Relaxed structures from a DFT study of Sb on Si's site at the Lomer edge dislocation in Si (Fd-3m)

They can include metastable forms and reference structures, such as a clean host or a free molecule. Learned potentials proposed many of the starting structures, and made any amorphous part.

The defect in the dipole's cell (SbSi559, charge +1), relaxed in r2SCAN:
560
Lattice="19.118 -19.3038 -1.9265 19.1181 19.3038 1.9234 0 0 15.3992" pbc="T T T"
Si 19.203 -17.251 -0.001
Si 21.218 -15.867 -0.002
Si 17.395 -15.843 -0.001
Si 15.896 -11.679 0
Si 19.63 -11.74 -0.002
Si 23.47 -11.734 -0.002
Si 12.142 -11.525 0.02
Si 25.449 -10.371 -0.002
Si 10.194 -10.281 0.002
Si 14.067 -10.273 0.007
Si 17.786 -10.319 -0.002
Si 21.553 -10.346 -0.002
Si 8.272 -6.466 0
Si 12.115 -6.466 0
Si 15.827 -6.305 -0.002
Si 19.529 -6.195 -0.002
Si 23.394 -6.17 -0.003
Si 27.349 -6.039 -0.002
Si 31.275 -6.04 -0.002
Si 10.193 -5.234 -0.001
Si 6.488 -5.019 -0.001
Si 13.899 -5.019 -0.001
Si 17.579 -4.813 -0.002
Si 21.394 -4.808 -0.002
Si 25.287 -4.745 -0.002
Si 33.338 -4.746 -0.002
Si 29.312 -4.579 -0.002
Si 9.003 -1.242 -0.001
Si 11.384 -1.243 -0.001
Si 5.412 -0.765 -0.001
Si 14.974 -0.764 -0.002
Si 1.543 -0.711 0
Si 18.845 -0.711 -0.002
Si 22.714 -0.673 -0.001
Si 35.91 -0.672 -0.002
Si 26.651 -0.567 0.005
Si 31.975 -0.567 0.004
Si 18.851 -18.594 1.924
Si 17.582 -14.486 1.924
Si 21.397 -14.497 1.923
Si 19.534 -13.107 1.923
Si 23.397 -13.136 1.922
Si 15.83 -12.992 1.924
Si 10.194 -9.001 1.927
Si 14.057 -8.994 1.931
Si 17.784 -8.982 1.923
Si 21.551 -8.956 1.923
Si 25.449 -8.936 1.923
Si 29.312 -8.929 1.923
Si 8.259 -7.74 1.925
Si 12.128 -7.739 1.925
Si 15.901 -7.612 1.926
Si 19.629 -7.561 1.923
Si 23.47 -7.571 1.923
Si 27.375 -7.486 1.923
Si 10.193 -3.988 1.924
Si 6.582 -3.718 1.924
Si 13.805 -3.718 1.924
Si 17.388 -3.457 1.922
Si 21.212 -3.439 1.923
Si 25.157 -3.35 1.925
Si 33.468 -3.351 1.925
Si 29.312 -3.119 1.924
Si 8.504 -2.475 1.923
Si 11.882 -2.475 1.924
Si 4.985 -2.096 1.924
Si 15.401 -2.095 1.923
Si 19.197 -2.052 1.923
Si 23.053 -2.024 1.924
Si 35.571 -2.024 1.923
Si 27.054 -1.909 1.931
Si 31.57 -1.909 1.93
Si 7.939 1.896 1.924
Si 12.447 1.895 1.924
Si 3.94 2.021 1.925
Si 16.448 2.021 1.923
Si 20.303 2.053 1.924
Si 24.096 2.095 1.925
Si 34.529 2.096 1.924
Si 27.613 2.475 1.926
Si 31.012 2.474 1.928
Si 10.193 3.111 1.924
Si 6.045 3.343 1.924
Si 14.341 3.342 1.924
Si 18.287 3.437 1.924
Si 22.111 3.46 1.925
Si 25.692 3.719 1.93
Si 32.932 3.719 1.929
Si 8.257 7.482 1.924
Si 12.13 7.482 1.924
Si 16.035 7.569 1.924
Si 19.876 7.563 1.924
Si 23.609 7.624 1.924
Si 27.364 7.778 1.944
Si 10.194 8.925 1.924
Si 14.056 8.933 1.924
Si 17.952 8.956 1.924
Si 21.719 8.985 1.923
Si 25.438 9.03 1.931
Si 23.679 12.998 1.923
Si 16.112 13.133 1.924
Si 19.976 13.108 1.923
Si 18.111 14.496 1.924
Si 21.925 14.49 1.923
Si 29.313 3.974 1.975
Si 19.201 -17.251 3.848
Si 21.217 -15.867 3.848
Si 17.393 -15.843 3.848
Si 15.896 -11.677 3.848
Si 19.63 -11.74 3.848
Si 23.47 -11.734 3.847
Si 12.13 -11.546 3.848
Si 25.449 -10.371 3.847
Si 10.194 -10.287 3.849
Si 14.056 -10.287 3.848
Si 17.786 -10.318 3.848
Si 21.552 -10.347 3.847
Si 8.272 -6.465 3.849
Si 12.115 -6.464 3.849
Si 15.83 -6.299 3.848
Si 19.53 -6.195 3.848
Si 23.394 -6.171 3.848
Si 27.349 -6.039 3.848
Si 31.275 -6.04 3.848
Si 10.193 -5.232 3.849
Si 6.487 -5.018 3.849
Si 13.9 -5.018 3.849
Si 17.582 -4.809 3.848
Si 21.394 -4.808 3.848
Si 25.286 -4.746 3.849
Si 33.338 -4.747 3.85
Si 29.312 -4.578 3.849
Si 9.002 -1.242 3.849
Si 11.384 -1.243 3.849
Si 5.411 -0.764 3.849
Si 14.975 -0.763 3.848
Si 1.541 -0.71 3.85
Si 18.846 -0.71 3.848
Si 22.717 -0.671 3.849
Si 35.907 -0.67 3.847
Si 26.659 -0.55 3.849
Si 31.966 -0.55 3.848
Si 7.545 0.546 3.849
Si 12.841 0.547 3.849
Si 3.604 0.669 3.85
Si 16.782 0.669 3.848
Si 20.655 0.71 3.848
Si 24.525 0.762 3.85
Si 34.1 0.763 3.848
Si 28.12 1.237 3.848
Si 30.504 1.236 3.85
Si 10.193 4.571 3.849
Si 6.17 4.74 3.849
Si 14.217 4.739 3.849
Si 18.109 4.807 3.849
Si 21.924 4.816 3.849
Si 8.232 6.035 3.849
Si 12.155 6.034 3.849
Si 16.107 6.167 3.849
Si 19.972 6.195 3.849
Si 23.675 6.312 3.848
Si 17.954 10.346 3.849
Si 21.721 10.322 3.848
Si 14.057 10.367 3.849
Si 16.036 11.731 3.849
Si 19.876 11.741 3.848
Si 12.13 11.817 3.849
Si 22.117 15.846 3.848
Si 18.293 15.865 3.849
Si 20.308 17.251 3.848
Si 25.604 5.026 3.851
Si 33.02 5.026 3.851
Si 29.313 5.254 3.87
Si 27.384 6.477 3.852
Si 31.24 6.478 3.85
Si 25.449 10.309 3.855
Si 23.604 11.691 3.85
Si 18.851 -18.594 5.773
Si 17.582 -14.486 5.772
Si 21.397 -14.497 5.772
Si 19.534 -13.107 5.772
Si 23.397 -13.136 5.772
Si 15.83 -12.992 5.772
Si 10.194 -9.002 5.771
Si 14.057 -8.993 5.766
Si 17.784 -8.982 5.773
Si 21.551 -8.957 5.772
Si 25.449 -8.937 5.772
Si 29.312 -8.93 5.772
Si 8.259 -7.74 5.773
Si 12.128 -7.74 5.772
Si 15.901 -7.612 5.77
Si 19.629 -7.562 5.773
Si 23.469 -7.573 5.772
Si 27.375 -7.487 5.772
Si 10.193 -3.988 5.774
Si 6.582 -3.718 5.774
Si 13.805 -3.718 5.774
Si 17.388 -3.456 5.773
Si 21.213 -3.438 5.773
Si 25.16 -3.346 5.772
Si 33.465 -3.346 5.773
Si 29.312 -3.115 5.772
Si 8.504 -2.474 5.774
Si 11.882 -2.475 5.774
Si 4.985 -2.096 5.775
Si 15.401 -2.095 5.773
Si 19.198 -2.052 5.774
Si 23.054 -2.024 5.773
Si 35.57 -2.023 5.772
Si 27.056 -1.9 5.773
Si 31.568 -1.9 5.772
Si 7.939 1.896 5.774
Si 12.447 1.895 5.774
Si 3.939 2.021 5.774
Si 16.448 2.021 5.773
Si 20.305 2.053 5.773
Si 24.099 2.097 5.773
Si 34.526 2.098 5.771
Si 27.621 2.478 5.771
Si 31.004 2.477 5.772
Si 10.193 3.11 5.774
Si 6.044 3.343 5.774
Si 14.342 3.342 5.774
Si 18.288 3.437 5.773
Si 22.113 3.46 5.773
Si 25.697 3.719 5.772
Si 32.927 3.719 5.772
Si 29.313 3.988 5.772
Si 8.257 7.482 5.774
Si 12.13 7.481 5.774
Si 16.035 7.568 5.774
Si 19.877 7.562 5.773
Si 23.609 7.626 5.772
Si 27.376 7.757 5.773
Si 10.194 8.925 5.774
Si 14.056 8.932 5.774
Si 17.953 8.955 5.774
Si 21.719 8.986 5.773
Si 25.45 9.016 5.773
Si 23.675 13.004 5.773
Si 16.112 13.132 5.775
Si 19.975 13.108 5.773
Si 18.111 14.495 5.774
Si 21.922 14.494 5.773
Si 19.203 -17.251 7.697
Si 21.218 -15.867 7.697
Si 17.395 -15.843 7.696
Si 15.896 -11.679 7.697
Si 19.63 -11.74 7.697
Si 23.47 -11.734 7.697
Si 12.143 -11.524 7.676
Si 25.449 -10.371 7.697
Si 10.194 -10.281 7.696
Si 14.068 -10.272 7.689
Si 17.786 -10.319 7.698
Si 21.553 -10.347 7.697
Si 8.272 -6.466 7.698
Si 12.115 -6.466 7.697
Si 15.827 -6.305 7.698
Si 19.529 -6.195 7.697
Si 23.394 -6.171 7.696
Si 27.349 -6.039 7.697
Si 31.275 -6.04 7.697
Si 10.193 -5.234 7.699
Si 6.488 -5.019 7.699
Si 13.899 -5.019 7.698
Si 17.579 -4.813 7.698
Si 21.394 -4.808 7.697
Si 25.286 -4.746 7.695
Si 33.338 -4.747 7.695
Si 29.312 -4.578 7.695
Si 9.002 -1.242 7.699
Si 11.384 -1.243 7.699
Si 5.411 -0.764 7.699
Si 14.975 -0.763 7.698
Si 1.541 -0.71 7.7
Si 18.846 -0.71 7.698
Si 22.717 -0.671 7.697
Si 35.907 -0.67 7.696
Si 26.659 -0.55 7.696
Si 31.966 -0.55 7.696
Si 7.545 0.546 7.699
Si 12.841 0.547 7.699
Si 3.604 0.669 7.699
Si 16.782 0.669 7.698
Si 20.655 0.71 7.697
Si 24.525 0.762 7.696
Si 34.1 0.763 7.695
Si 28.12 1.237 7.693
Si 30.504 1.237 7.695
Si 10.193 4.571 7.699
Si 6.17 4.74 7.699
Si 14.217 4.739 7.699
Si 18.109 4.807 7.698
Si 21.924 4.816 7.697
Si 25.604 5.026 7.693
Si 33.02 5.026 7.693
Si 29.313 5.253 7.674
Si 8.232 6.035 7.699
Si 12.155 6.034 7.699
Si 16.108 6.167 7.699
Si 19.972 6.196 7.698
Si 23.675 6.312 7.696
Si 27.384 6.477 7.694
Si 31.24 6.478 7.693
Si 17.955 10.345 7.699
Si 21.721 10.322 7.698
Si 25.448 10.309 7.69
Si 14.057 10.367 7.699
Si 16.037 11.73 7.699
Si 19.876 11.741 7.698
Si 23.604 11.691 7.695
Si 12.13 11.817 7.699
Si 22.116 15.846 7.699
Si 18.293 15.866 7.699
Si 20.307 17.252 7.698
Si 18.853 -18.594 9.622
Si 17.583 -14.486 9.621
Si 21.397 -14.497 9.622
Si 19.534 -13.106 9.622
Si 23.397 -13.136 9.622
Si 15.829 -12.993 9.624
Si 10.194 -9.001 9.62
Si 14.052 -9.001 9.622
Si 17.783 -8.983 9.623
Si 21.551 -8.956 9.622
Si 25.448 -8.936 9.622
Si 29.312 -8.929 9.622
Si 8.259 -7.74 9.623
Si 12.128 -7.739 9.622
Si 15.897 -7.617 9.624
Si 19.628 -7.562 9.623
Si 23.469 -7.571 9.622
Si 27.375 -7.486 9.622
Si 10.193 -3.989 9.623
Si 6.582 -3.719 9.624
Si 13.805 -3.719 9.623
Si 17.387 -3.458 9.622
Si 21.212 -3.438 9.622
Si 33.468 -3.351 9.62
Si 25.157 -3.35 9.619
Si 29.312 -3.119 9.621
Si 8.504 -2.475 9.623
Si 11.882 -2.475 9.624
Si 4.985 -2.096 9.624
Si 15.401 -2.095 9.623
Si 19.197 -2.053 9.623
Si 23.053 -2.024 9.621
Si 35.571 -2.024 9.62
Si 27.054 -1.908 9.615
Si 31.57 -1.909 9.614
Si 7.939 1.896 9.624
Si 12.447 1.895 9.623
Si 3.94 2.021 9.624
Si 16.448 2.021 9.623
Si 20.303 2.053 9.622
Si 24.096 2.095 9.621
Si 34.529 2.096 9.619
Si 27.613 2.476 9.615
Si 31.012 2.474 9.617
Si 10.193 3.111 9.624
Si 6.045 3.343 9.624
Si 14.342 3.342 9.623
Si 18.287 3.437 9.623
Si 22.111 3.46 9.622
Si 25.692 3.719 9.615
Si 32.932 3.719 9.614
Si 29.313 3.975 9.569
Si 8.257 7.482 9.624
Si 12.13 7.481 9.624
Si 16.035 7.569 9.624
Si 19.876 7.563 9.623
Si 23.609 7.624 9.621
Si 27.364 7.778 9.6
Si 10.194 8.925 9.624
Si 14.056 8.933 9.624
Si 17.952 8.955 9.624
Si 21.719 8.985 9.623
Si 25.438 9.03 9.614
Si 23.679 12.998 9.622
Si 16.112 13.132 9.623
Si 19.976 13.108 9.623
Si 18.111 14.495 9.623
Si 21.925 14.49 9.623
Si 29.312 5.383 11.363
Si 19.21 -17.253 11.548
Si 21.222 -15.867 11.547
Si 17.407 -15.841 11.547
Si 15.894 -11.68 11.548
Si 19.629 -11.74 11.547
Si 23.469 -11.734 11.547
Si 12.124 -11.538 11.548
Si 25.449 -10.371 11.547
Si 10.194 -10.275 11.548
Si 14.056 -10.285 11.548
Si 17.785 -10.318 11.548
Si 21.552 -10.347 11.547
Si 8.272 -6.467 11.549
Si 12.115 -6.466 11.548
Si 15.827 -6.305 11.548
Si 19.529 -6.195 11.547
Si 23.394 -6.17 11.547
Si 27.349 -6.039 11.547
Si 31.275 -6.04 11.547
Si 10.193 -5.234 11.548
Si 6.488 -5.019 11.549
Si 13.899 -5.019 11.548
Si 17.579 -4.813 11.547
Si 21.394 -4.808 11.547
Si 25.287 -4.744 11.546
Si 33.337 -4.745 11.546
Si 29.312 -4.579 11.546
Si 9.002 -1.243 11.548
Si 11.384 -1.243 11.549
Si 5.412 -0.765 11.549
Si 14.974 -0.764 11.548
Si 1.543 -0.711 11.549
Si 18.845 -0.711 11.548
Si 22.715 -0.673 11.547
Si 35.91 -0.672 11.546
Si 26.651 -0.567 11.541
Si 31.975 -0.567 11.54
Si 7.545 0.546 11.549
Si 12.84 0.546 11.548
Si 3.605 0.668 11.549
Si 16.781 0.669 11.548
Si 20.652 0.71 11.547
Si 24.521 0.762 11.545
Si 34.105 0.763 11.544
Si 28.119 1.215 11.523
Si 30.506 1.213 11.525
Si 10.193 4.571 11.549
Si 6.17 4.74 11.548
Si 14.216 4.739 11.549
Si 18.108 4.807 11.548
Si 21.923 4.816 11.546
Si 25.604 5.017 11.54
Si 33.02 5.017 11.539
Si 8.232 6.035 11.549
Si 12.155 6.034 11.549
Si 16.107 6.167 11.548
Si 19.972 6.196 11.548
Si 23.676 6.311 11.548
Si 27.346 6.515 11.53
Si 31.277 6.516 11.528
Si 17.955 10.346 11.548
Si 21.722 10.321 11.547
Si 25.453 10.302 11.546
Si 14.057 10.367 11.548
Si 16.037 11.731 11.548
Si 19.877 11.741 11.548
Si 23.608 11.686 11.548
Si 12.13 11.817 11.548
Si 22.117 15.845 11.548
Si 18.293 15.865 11.548
Si 20.308 17.251 11.547
Si 18.853 -18.593 13.473
Si 17.583 -14.486 13.474
Si 21.397 -14.497 13.472
Si 19.534 -13.106 13.473
Si 23.397 -13.136 13.472
Si 15.829 -12.993 13.472
Si 10.194 -9.001 13.477
Si 14.052 -9.001 13.474
Si 17.783 -8.983 13.473
Si 21.551 -8.956 13.472
Si 25.448 -8.936 13.472
Si 29.312 -8.929 13.472
Si 8.259 -7.74 13.474
Si 12.128 -7.74 13.474
Si 15.897 -7.617 13.472
Si 19.628 -7.562 13.472
Si 23.469 -7.571 13.472
Si 27.375 -7.486 13.472
Si 10.193 -3.989 13.473
Si 6.583 -3.719 13.474
Si 13.805 -3.719 13.473
Si 17.387 -3.458 13.472
Si 21.212 -3.438 13.472
Si 25.158 -3.348 13.472
Si 33.467 -3.349 13.472
Si 29.312 -3.119 13.472
Si 8.504 -2.475 13.473
Si 11.882 -2.476 13.473
Si 4.986 -2.096 13.474
Si 15.401 -2.095 13.472
Si 19.197 -2.053 13.472
Si 23.053 -2.024 13.472
Si 35.571 -2.024 13.472
Si 27.056 -1.905 13.472
Si 31.568 -1.906 13.472
Si 7.94 1.896 13.473
Si 12.446 1.895 13.473
Si 3.942 2.021 13.474
Si 16.445 2.021 13.473
Si 20.296 2.051 13.472
Si 24.078 2.092 13.473
Si 34.547 2.092 13.471
Si 27.512 2.354 13.471
Si 31.114 2.352 13.473
Si 10.193 3.111 13.473
Si 6.046 3.343 13.473
Si 14.34 3.342 13.473
Si 18.283 3.437 13.473
Si 22.099 3.462 13.473
Si 25.671 3.721 13.472
Si 32.954 3.721 13.472
Sb 29.314 4.053 13.471
Si 8.257 7.482 13.473
Si 12.13 7.482 13.473
Si 16.036 7.569 13.473
Si 19.877 7.562 13.473
Si 23.611 7.624 13.472
Si 27.382 7.766 13.472
Si 10.193 8.925 13.473
Si 14.056 8.933 13.474
Si 17.953 8.956 13.473
Si 21.721 8.985 13.472
Si 25.449 9.018 13.472
Si 23.679 12.998 13.472
Si 16.112 13.133 13.473
Si 19.976 13.108 13.473
Si 18.111 14.496 13.473
Si 21.925 14.49 13.473
Si 7.546 0.546 15.398
Si 12.84 0.547 15.398
Si 3.605 0.669 15.399
Si 16.781 0.669 15.397
Si 20.652 0.71 15.398
Si 24.521 0.762 15.4
Si 34.105 0.763 15.399
Si 28.118 1.214 15.418
Si 30.505 1.212 15.419
Si 10.193 4.571 15.398
Si 6.17 4.74 15.398
Si 14.216 4.739 15.398
Si 18.108 4.807 15.398
Si 21.923 4.816 15.399
Si 25.604 5.017 15.404
Si 33.02 5.018 15.404
Si 8.232 6.035 15.398
Si 12.155 6.034 15.398
Si 16.107 6.167 15.399
Si 19.971 6.197 15.399
Si 23.676 6.311 15.396
Si 27.347 6.515 15.414
Si 31.277 6.516 15.414
Si 17.955 10.346 15.398
Si 21.722 10.321 15.397
Si 25.453 10.302 15.398
Si 14.057 10.367 15.398
Si 16.037 11.731 15.398
Si 19.877 11.741 15.398
Si 23.608 11.686 15.397
Si 12.13 11.817 15.398
Si 22.118 15.845 15.398
Si 18.294 15.865 15.398
Si 20.309 17.251 15.397
Si 29.312 5.381 15.58
